Relaxed structures: Pnma CaSnO3(100) on P21/c LaTaO4(100)

1 cell of CaSnO3(100) on 1 of LaTaO4(100), with [001] along [010]; the film is strained by +0.9% and −1.1% in the plane and +0.1% along its normal. The learned potential PET-MAD placed the film on the substrate, for up to three pairs of terminations. DFT then relaxed up to 6 Å on each side of the interface, with the rest of the substrate held and the rest of the film rigid, and the same atoms of each slab alone.

The interface (14 Ca, 12 La, 90 O, 14 Sn and 12 Ta atoms), relaxed in r2SCAN+rVV10:
142
Lattice="5.5612 0 0 0 7.7989 0 0 0 56" pbc="T T F"
O 0.044 1.826 7.358
O 2.738 5.723 7.358
O 2.841 1.549 7.674
O 5.502 5.449 7.674
La 4.105 3.585 7.97
La 4.237 7.484 7.977
Ta 1.314 1.712 8.785
Ta 1.468 5.61 8.786
O 1.811 3.674 8.879
O 0.972 7.573 8.876
O 5.115 2.254 9.806
O 3.227 6.155 9.808
O 2.341 1.475 10.517
O 0.441 5.376 10.518
O 4.637 0.027 11.408
Ta 4.073 1.917 11.427
O 3.706 3.927 11.409
Ta 4.27 5.817 11.428
La 1.271 0.104 12.737
O 5.506 2.197 12.688
La 1.509 4.004 12.737
O 2.836 6.096 12.688
O 2.873 1.884 13.03
O 5.469 5.783 13.03
O 0.092 0.253 14.781
O 2.689 4.153 14.781
La 4.052 2.033 15.074
O 0.056 3.839 15.123
La 4.29 5.932 15.074
O 2.725 7.739 15.123
Ta 1.301 0.177 16.386
O 1.86 2.111 16.391
Ta 1.479 4.077 16.386
O 0.921 6.011 16.391
O 5.09 0.714 17.235
O 3.252 4.613 17.235
O 0.471 3.814 18.042
O 2.31 7.713 18.042
Ta 4.082 0.451 18.891
O 3.702 2.416 18.886
Ta 4.26 4.35 18.891
O 4.64 6.316 18.886
O 5.506 0.688 20.154
La 1.509 2.494 20.203
O 2.836 4.587 20.154
La 1.271 6.394 20.203
O 2.873 0.375 20.496
O 5.469 4.274 20.496
O 2.689 2.643 22.247
O 0.092 6.543 22.247
La 4.052 0.524 22.54
La 4.29 4.423 22.54
O 0.056 2.33 22.589
O 2.725 6.23 22.589
Ta 1.291 6.479 23.845
O 1.836 0.6 23.89
Ta 1.49 2.581 23.859
O 0.932 4.5 23.885
O 5.098 6.905 24.715
O 3.174 2.999 24.823
O 0.444 2.332 25.497
O 2.321 6.225 25.486
O 3.817 0.774 26.388
O 4.527 4.654 26.401
Ta 4.266 2.686 26.533
Ta 4.131 6.592 26.453
La 1.487 0.775 27.249
La 1.346 4.695 27.242
O 0.117 6.74 27.503
O 2.776 2.84 27.752
O 5.476 2.599 27.993
O 2.95 6.533 27.962
O 1.618 0.708 29.604
O 1.529 4.803 29.577
Ca 2.63 2.771 30.142
Ca 2.794 6.63 30.279
O 5.049 6.675 30.497
Sn 0.073 0.777 30.835
Sn 0.047 4.765 30.861
O 0.457 2.77 31.067
O 3.74 4.392 31.53
O 3.784 1.181 31.562
O 1.063 0.473 32.538
O 1.057 5.068 32.542
O 3.48 6.664 33.23
Sn 2.886 0.784 33.414
Ca 0.149 2.752 33.373
Sn 2.881 4.75 33.423
O 2.403 2.768 33.679
Ca 0.151 6.674 33.869
O 4.537 1.213 34.621
O 4.539 4.314 34.614
O 1.787 0.395 35.171
O 1.787 5.138 35.17
Ca 2.964 2.767 36.016
O 5.086 6.666 36.094
Sn 0.11 0.817 36.318
Sn 0.111 4.717 36.316
O 0.696 2.767 36.539
Ca 2.818 6.666 36.619
O 3.996 1.238 37.463
O 3.995 4.296 37.463
O 1.214 0.397 38.015
O 1.214 5.136 38.015
Ca 0.038 2.767 38.859
O 3.477 6.666 38.938
Sn 2.891 0.817 39.162
Sn 2.891 4.716 39.16
O 2.306 2.767 39.384
Ca 0.184 6.666 39.462
O 4.567 1.239 40.307
O 4.567 4.294 40.308
O 1.787 0.395 40.859
O 1.787 5.138 40.858
Ca 2.964 2.767 41.703
O 5.086 6.666 41.782
Sn 0.11 0.817 42.005
Sn 0.111 4.717 42.004
O 0.696 2.767 42.227
Ca 2.818 6.666 42.306
O 3.996 1.238 43.151
O 3.995 4.296 43.151
O 1.244 0.396 43.697
O 1.243 5.139 43.696
Ca 0.074 2.767 44.476
O 3.461 6.666 44.701
Sn 2.899 0.836 44.873
Sn 2.899 4.697 44.872
O 2.313 2.767 45.125
Ca 0.204 6.666 45.135
O 4.68 1.197 45.832
O 4.679 4.335 45.834
O 1.851 0.437 46.641
O 1.851 5.096 46.642
O 5.402 6.666 47.532
Sn 0.072 0.911 47.586
Ca 3 2.768 47.619
Sn 0.072 4.621 47.586
O 0.8 2.767 48.007
Ca 3.131 6.667 47.989
O 3.979 0.96 48.628
O 3.979 4.574 48.629

The strained slab of Pnma CaSnO3(100) alone (14 Ca, 42 O and 14 Sn atoms), relaxed in r2SCAN+rVV10:
70
Lattice="5.5612 0 0 0 7.7989 0 0 0 32" pbc="T T F"
O 1.825 0.683 6.54
O 1.826 4.865 6.541
Ca 2.683 2.774 7.158
O 5.028 6.673 7.178
Ca 2.814 6.674 7.534
Sn 0.178 0.733 7.584
O 0.403 2.774 7.63
Sn 0.178 4.815 7.584
O 3.959 1.205 8.525
O 3.96 4.343 8.525
O 1.123 0.449 9.337
O 1.123 5.099 9.337
Ca 0.035 2.774 10.027
O 3.491 6.673 10.037
Sn 2.907 0.804 10.291
Sn 2.907 4.744 10.291
O 2.348 2.774 10.466
Ca 0.172 6.674 10.693
O 4.56 1.245 11.469
O 4.56 4.303 11.469
O 1.809 0.403 12.015
O 1.809 5.146 12.014
Ca 2.986 2.774 12.86
O 5.108 6.674 12.938
Sn 0.132 0.824 13.162
Sn 0.133 4.724 13.16
O 0.718 2.774 13.383
Ca 2.84 6.674 13.463
O 4.018 1.245 14.307
O 4.017 4.303 14.307
O 1.236 0.404 14.859
O 1.236 5.144 14.859
Ca 0.06 2.774 15.703
O 3.498 6.673 15.782
Sn 2.913 0.824 16.006
Sn 2.913 4.724 16.004
O 2.328 2.774 16.228
Ca 0.206 6.674 16.306
O 4.589 1.246 17.151
O 4.59 4.302 17.152
O 1.809 0.403 17.703
O 1.809 5.146 17.702
Ca 2.986 2.774 18.547
O 5.108 6.674 18.626
Sn 0.132 0.824 18.849
Sn 0.133 4.724 18.848
O 0.718 2.774 19.071
Ca 2.84 6.674 19.15
O 4.018 1.245 19.995
O 4.017 4.303 19.994
O 1.266 0.404 20.541
O 1.265 5.146 20.54
Ca 0.096 2.775 21.32
O 3.483 6.673 21.545
Sn 2.921 0.844 21.717
Sn 2.921 4.704 21.716
O 2.335 2.774 21.969
Ca 0.226 6.673 21.979
O 4.702 1.204 22.676
O 4.701 4.343 22.678
O 1.873 0.445 23.485
O 1.873 5.104 23.486
Sn 0.094 0.919 24.43
Sn 0.094 4.628 24.43
O 5.424 6.673 24.376
Ca 3.022 2.776 24.463
Ca 3.153 6.675 24.833
O 0.822 2.774 24.851
O 4.001 0.968 25.472
O 4.001 4.581 25.473
